Relaxed point defects in AgInS2 (I-42d)

Each is one defect in a periodic cell, named by the atoms that it adds and removes. Nearby atoms may have rearranged, and its site needn't be the most stable one. Unless it was free, the lattice is the bulk crystal's, which may come from another functional.

Cr in place of one Ag atom (Ag11CrIn12S24, charge +3, atomic moments summing to 1.8 μB), relaxed in r2SCAN:
48
Lattice="2.9487 -8.8462 -5.6642 2.9487 8.8462 -5.6642 8.8462 -2.9487 5.6642" pbc="T T T"
Ag 5.862 -2.87 -8.555
In 8.814 -0.106 -8.444
S 4.415 -4.426 -7.121
S 4.471 1.45 -7.075
S 7.307 -1.438 -7.022
In 5.872 -5.877 -5.748
Ag 8.762 -3.026 -5.621
In 5.866 0.017 -5.587
In 11.729 0.041 -5.606
Ag 2.982 2.928 -5.635
In 5.969 5.852 -5.566
S 4.358 -7.566 -4.421
S 13.346 -4.237 -4.409
S 10.348 -1.504 -4.275
S 7.217 -4.491 -4.212
S 4.417 -1.458 -4.198
S 7.324 1.507 -4.242
S 4.468 4.439 -4.213
Ag 2.973 -5.967 -2.927
In 11.739 2.956 -2.874
Ag 8.843 -5.887 -2.84
In 5.866 -2.93 -2.815
In 11.812 -2.855 -2.805
Ag 8.834 -0.003 -2.845
In 5.908 2.952 -2.808
Ag 2.882 -0.038 -2.746
S 7.363 -7.455 -1.473
S 4.349 -4.369 -1.465
S 10.368 -4.361 -1.484
S 7.367 -1.527 -1.422
S 4.415 1.522 -1.412
S 10.36 1.508 -1.424
S 7.382 4.388 -1.391
S 10.456 -10.295 -1.281
S 1.37 -1.475 -1.25
Ag 5.876 -5.891 -0.068
In 8.865 -2.961 -0.064
In 8.868 2.925 -0.067
Ag 11.79 -5.876 -0.002
Ag 5.928 0.03 0.005
S 10.266 -7.348 1.415
S 7.424 -4.409 1.371
S 10.294 -1.524 1.399
S 7.485 1.501 1.425
S 4.421 -1.467 1.458
In 8.934 0.007 2.764
Ag 5.967 -2.95 2.889
Cr 8.837 -2.947 5.574

Cr in place of one Ag atom (Ag11CrIn12S24, charge -1), relaxed in r2SCAN:
48
Lattice="2.9487 -8.8462 -5.6642 2.9487 8.8462 -5.6642 8.8462 -2.9487 5.6642" pbc="T T T"
Cr 5.941 -0.023 -11.246
Ag 5.88 -2.882 -8.555
In 8.844 -0.033 -8.459
S 4.443 -4.48 -7.155
S 4.454 1.411 -7.071
S 7.348 -1.43 -7.03
In 5.852 -5.896 -5.665
Ag 2.993 -2.99 -5.67
In 11.874 -0.093 -5.661
Ag 2.965 2.973 -5.683
Ag 8.849 -2.975 -5.635
In 5.878 -0.011 -5.615
S 4.357 -7.558 -4.369
S 13.368 -4.249 -4.406
S 7.277 -4.443 -4.222
S 4.438 -1.462 -4.187
S 10.391 -1.485 -4.219
S 7.303 1.485 -4.24
S 4.486 4.448 -4.246
Ag 2.988 -5.944 -2.894
Ag 8.821 -5.915 -2.828
In 11.832 -2.951 -2.83
In 5.889 -2.947 -2.81
Ag 2.887 -0.009 -2.753
Ag 8.854 0.021 -2.818
In 5.886 2.962 -2.818
Ag 8.928 5.895 -2.752
S 7.41 -7.495 -1.392
S 4.382 -4.36 -1.43
S 10.36 -4.384 -1.434
S 7.371 -1.533 -1.406
S 4.422 1.54 -1.391
S 10.343 1.564 -1.424
S 7.379 4.359 -1.401
S 10.571 -10.519 -1.235
S 1.28 -1.341 -1.244
Ag 5.901 -5.919 -0.053
In 8.87 -2.964 -0.032
In 2.937 -2.891 0.007
Ag 5.893 0.004 0.036
In 8.862 2.936 0.027
S 10.282 -7.38 1.417
S 7.429 -4.411 1.375
S 10.297 -1.495 1.375
S 4.401 -1.512 1.487
S 7.452 1.45 1.477
In 8.869 -5.858 2.82
In 8.85 -0.09 2.842

Cr in place of one Ag atom (Ag23CrIn24S48, charge +1, atomic moments summing to 3.3 μB), relaxed in r2SCAN:
96
Lattice="-8.8462 -8.8462 -5.6642 8.8462 -8.8462 -5.6642 5.8974 -5.8974 11.3283" pbc="T T T"
S 1.543 -16.298 -10.079
Ag 0.051 -14.796 -8.592
S 1.452 -19.113 -7.11
S -4.426 -13.2 -7.092
S 1.468 -13.224 -7.134
In 0.004 -17.694 -5.666
Ag -2.93 -14.76 -5.69
Ag 2.941 -14.729 -5.672
In 5.853 -11.851 -5.728
In 0.005 -11.822 -5.682
S 7.305 -10.248 -4.423
S 1.413 -16.219 -4.259
S -1.404 -13.287 -4.264
S 1.405 -10.344 -4.261
S 4.46 -7.375 -4.258
S 4.481 -19.199 -4.233
S 4.495 -13.267 -4.237
S -4.452 -10.321 -4.25
S -1.391 -7.374 -4.248
Ag 8.795 -11.725 -2.926
In 5.9 -8.815 -2.855
Ag 2.962 -17.679 -2.84
In 0.003 -14.75 -2.836
In 5.907 -14.745 -2.816
Ag -2.923 -11.816 -2.826
Ag 2.941 -11.798 -2.827
In -5.898 -8.883 -2.849
In 0.001 -8.869 -2.839
Ag -2.956 -5.93 -2.842
Ag 2.931 -5.899 -2.825
S 7.406 -13.31 -1.451
S 4.461 -10.257 -1.455
S 7.407 -7.437 -1.461
S -1.471 -16.155 -1.414
S 4.411 -16.133 -1.406
S 1.462 -13.335 -1.414
S -1.475 -10.263 -1.405
S -4.46 -7.454 -1.432
S 1.476 -7.459 -1.423
S -1.469 -4.397 -1.419
S 4.501 -22.049 -1.261
Ag 0.012 -17.682 0.004
Ag 5.889 -17.67 0.004
In -2.941 -14.744 -0.007
In 2.927 -14.734 0.014
In 8.876 -14.714 -0.008
Ag -0.004 -11.802 0.018
Ag 5.909 -11.803 -0.014
Ag 11.776 -11.799 -0.009
In -2.968 -8.864 -0.007
In 2.971 -8.854 -0.022
Ag 0.015 -5.926 0.012
In 2.907 -20.595 0.052
In 2.998 -3 0.063
S 4.36 -19.15 1.431
S 7.441 -16.184 1.391
S -1.535 -13.296 1.449
S 4.366 -13.266 1.404
S 1.564 -10.32 1.401
S 7.442 -10.321 1.407
S -1.568 -7.379 1.405
S 4.368 -7.373 1.396
S 1.538 -4.438 1.438
S 1.518 -16.201 1.454
S 10.282 -13.273 1.456
In 2.955 -17.665 2.847
In 8.824 -17.679 2.797
Ag 5.905 -14.729 2.831
In -2.918 -11.787 2.837
In 2.974 -11.786 2.819
In 8.843 -11.79 2.833
Ag 0.022 -8.825 2.796
Ag 5.9 -8.845 2.826
In 2.964 -5.922 2.838
Ag -0.06 -14.798 2.919
Ag 11.844 -14.703 2.916
S 10.307 -16.287 4.226
S 1.484 -13.205 4.22
S 10.333 -10.378 4.239
S -1.473 -10.348 4.236
S 4.441 -16.277 4.251
S 7.371 -13.182 4.258
S 4.428 -10.377 4.258
S 1.484 -7.312 4.256
S 4.424 -4.493 4.251
Ag 8.823 -14.757 5.648
Ag 2.964 -14.727 5.65
In 0.041 -11.751 5.595
In 5.903 -11.774 5.68
Ag 2.964 -8.84 5.681
S 1.405 -10.334 7.086
S 7.31 -10.284 7.106
S 4.488 -7.341 7.113
In 5.865 -8.85 8.506
S 7.299 -7.447 10.073
Cr 5.901 -5.903 11.317

Cr in place of one Ag atom (Ag23CrIn24S48, atomic moments summing to 3.9 μB), loosely relaxed in r2SCAN:
96
Lattice="-8.8462 -8.8462 -5.6642 8.8462 -8.8462 -5.6642 5.8974 -5.8974 11.3283" pbc="T T T"
S 1.507 -16.296 -9.982
Ag 0.023 -14.778 -8.547
S 1.474 -19.105 -7.083
S -4.427 -13.2 -7.08
S 1.472 -13.212 -7.109
Ag 2.948 -14.732 -5.666
In -5.895 -11.793 -5.658
In 0.005 -11.808 -5.677
In 5.904 -11.797 -5.671
Cr 8.835 -8.866 -5.661
S 1.407 -16.218 -4.255
S -1.403 -13.273 -4.252
S 1.408 -10.332 -4.256
S 7.328 -10.265 -4.308
S -1.398 -7.373 -4.25
S 4.491 -7.371 -4.257
S 4.492 -19.176 -4.245
S 4.503 -13.265 -4.245
S -4.483 -10.323 -4.247
Ag 8.836 -11.758 -2.875
Ag 2.957 -17.686 -2.837
In 0.002 -14.746 -2.833
In 5.905 -14.739 -2.82
Ag -2.941 -11.8 -2.829
Ag 2.95 -11.799 -2.833
In -5.903 -8.852 -2.84
In 0.004 -8.855 -2.837
In 5.903 -8.838 -2.84
Ag -2.949 -5.901 -2.839
Ag 2.949 -5.898 -2.833
S -1.471 -16.155 -1.416
S 4.421 -16.144 -1.408
S 1.471 -13.337 -1.415
S 7.395 -13.324 -1.427
S -1.471 -10.253 -1.411
S 4.434 -10.254 -1.427
S -4.435 -7.434 -1.425
S 1.477 -7.445 -1.419
S 7.384 -7.434 -1.428
S -1.472 -4.366 -1.415
S 4.494 -22.082 -1.346
In 2.96 -20.639 -0.001
Ag 0.011 -17.688 0.005
Ag 5.9 -17.687 0.001
In -2.943 -14.747 0.002
In 2.939 -14.743 0.008
In 8.865 -14.73 0.003
Ag -0.002 -11.797 0.009
Ag 5.902 -11.8 -0.008
Ag 11.79 -11.802 0.005
In 2.955 -8.851 -0.005
In -2.957 -8.845 -0.006
In 8.846 -8.849 -0.006
Ag 0.004 -5.904 0.004
Ag 5.903 -5.902 -0.007
S 4.357 -19.159 1.418
S 1.534 -16.208 1.44
S 7.447 -16.207 1.406
S -1.535 -13.282 1.43
S 4.358 -13.269 1.412
S 10.272 -13.278 1.446
S 1.547 -10.319 1.416
S 7.444 -10.325 1.411
S -1.55 -7.371 1.415
S 4.358 -7.372 1.413
S 1.546 -4.426 1.421
In 2.951 -17.689 2.836
In 8.847 -17.689 2.82
Ag 5.901 -14.743 2.829
In -2.943 -11.801 2.836
In 2.954 -11.795 2.83
In 8.853 -11.792 2.832
Ag 0.007 -8.837 2.827
Ag 5.901 -8.849 2.828
In 2.954 -5.902 2.838
Ag -0.035 -14.77 2.893
Ag 11.838 -14.73 2.893
S 4.428 -16.285 4.249
S 10.319 -16.29 4.247
S 1.477 -13.201 4.246
S 7.374 -13.198 4.246
S -1.47 -10.381 4.245
S 10.334 -10.386 4.247
S 4.424 -10.387 4.251
S 1.482 -7.307 4.255
S 4.428 -4.491 4.253
Ag 2.953 -14.742 5.663
Ag 8.842 -14.748 5.66
In -0.011 -11.804 5.659
In 5.904 -11.79 5.666
Ag 2.953 -8.848 5.676
S 1.397 -10.332 7.077
S 7.309 -10.309 7.088
S 4.492 -7.364 7.091
In 5.895 -8.842 8.505
S 7.309 -7.416 9.98

Cr in place of one Ag atom (Ag23CrIn24S48, charge +2, atomic moments summing to 2.6 μB), relaxed in r2SCAN:
96
Lattice="-8.8462 -8.8462 -5.6642 8.8462 -8.8462 -5.6642 5.8974 -5.8974 11.3283" pbc="T T T"
Cr 0.007 -17.695 -11.204
S 1.54 -16.296 -10.057
Ag 0.059 -14.793 -8.577
S 1.438 -19.115 -7.098
S -4.464 -13.162 -7.09
S 1.48 -13.225 -7.136
Ag -2.954 -14.732 -5.7
Ag 2.944 -14.708 -5.654
In 5.845 -11.865 -5.747
In 0.009 -11.825 -5.687
Ag 2.924 -8.867 -5.672
In 0.014 -17.687 -5.634
In -5.886 -11.798 -5.599
S 7.309 -10.239 -4.404
S -1.403 -13.291 -4.274
S 1.405 -10.351 -4.26
S -4.458 -10.298 -4.256
S 4.489 -19.221 -4.219
S 1.432 -16.213 -4.244
S 4.5 -13.251 -4.225
S -1.387 -7.363 -4.245
S 4.468 -7.39 -4.238
Ag 8.795 -11.728 -2.93
Ag 2.972 -17.683 -2.833
In 0.004 -14.747 -2.835
In 5.915 -14.741 -2.816
Ag -2.912 -11.809 -2.844
Ag 2.932 -11.792 -2.816
In -5.879 -8.898 -2.799
In 0 -8.871 -2.846
In 5.892 -8.803 -2.793
Ag -2.948 -5.941 -2.826
Ag 2.924 -5.897 -2.824
S 7.415 -13.299 -1.453
S -1.462 -16.168 -1.422
S 4.416 -16.126 -1.406
S 1.46 -13.328 -1.412
S -1.482 -10.261 -1.414
S 4.464 -10.274 -1.428
S 1.485 -7.466 -1.433
S -4.454 -7.449 -1.404
S 7.418 -7.425 -1.433
S -1.454 -4.397 -1.415
S 4.589 -22.141 -1.24
Ag 0.038 -17.702 -0.021
Ag 5.885 -17.663 0.007
In 2.931 -14.724 0.013
In 8.888 -14.708 -0.012
Ag -0.002 -11.788 0.008
Ag 5.923 -11.816 0.01
In -2.967 -8.875 0.007
In 2.968 -8.859 -0.015
Ag 0.027 -5.947 0.01
S 4.372 -19.158 1.442
S 1.521 -16.208 1.442
S 7.448 -16.177 1.385
S -1.517 -13.315 1.421
S 4.369 -13.269 1.414
S 1.559 -10.321 1.405
S 7.453 -10.321 1.429
S -1.564 -7.379 1.403
S 4.372 -7.366 1.385
S 1.529 -4.429 1.425
S 10.293 -13.267 1.456
In 2.958 -17.661 2.849
In 8.83 -17.67 2.791
Ag 5.92 -14.723 2.838
In -2.877 -11.811 2.819
In 2.975 -11.786 2.821
In 8.856 -11.794 2.849
Ag 0.023 -8.82 2.79
Ag 5.888 -8.84 2.825
In 2.964 -5.914 2.825
Ag -0.045 -14.814 2.895
Ag 11.844 -14.681 2.901
S 4.447 -16.275 4.249
S 10.318 -16.279 4.223
S 1.48 -13.213 4.218
S -1.479 -10.344 4.236
S 1.486 -7.307 4.245
S 4.427 -4.484 4.229
S 7.38 -13.178 4.273
S 4.423 -10.373 4.258
S 10.387 -10.418 4.255
Ag 2.985 -14.715 5.645
In 0.053 -11.735 5.575
In 5.902 -5.901 5.63
Ag 2.935 -2.955 5.646
In 5.907 -11.762 5.682
In 11.795 -11.798 5.743
Ag 2.942 -8.85 5.672
S 1.407 -10.347 7.096
S 7.311 -10.263 7.109
S 4.466 -7.327 7.085
In 5.831 -8.83 8.482
S 7.217 -7.349 10.076
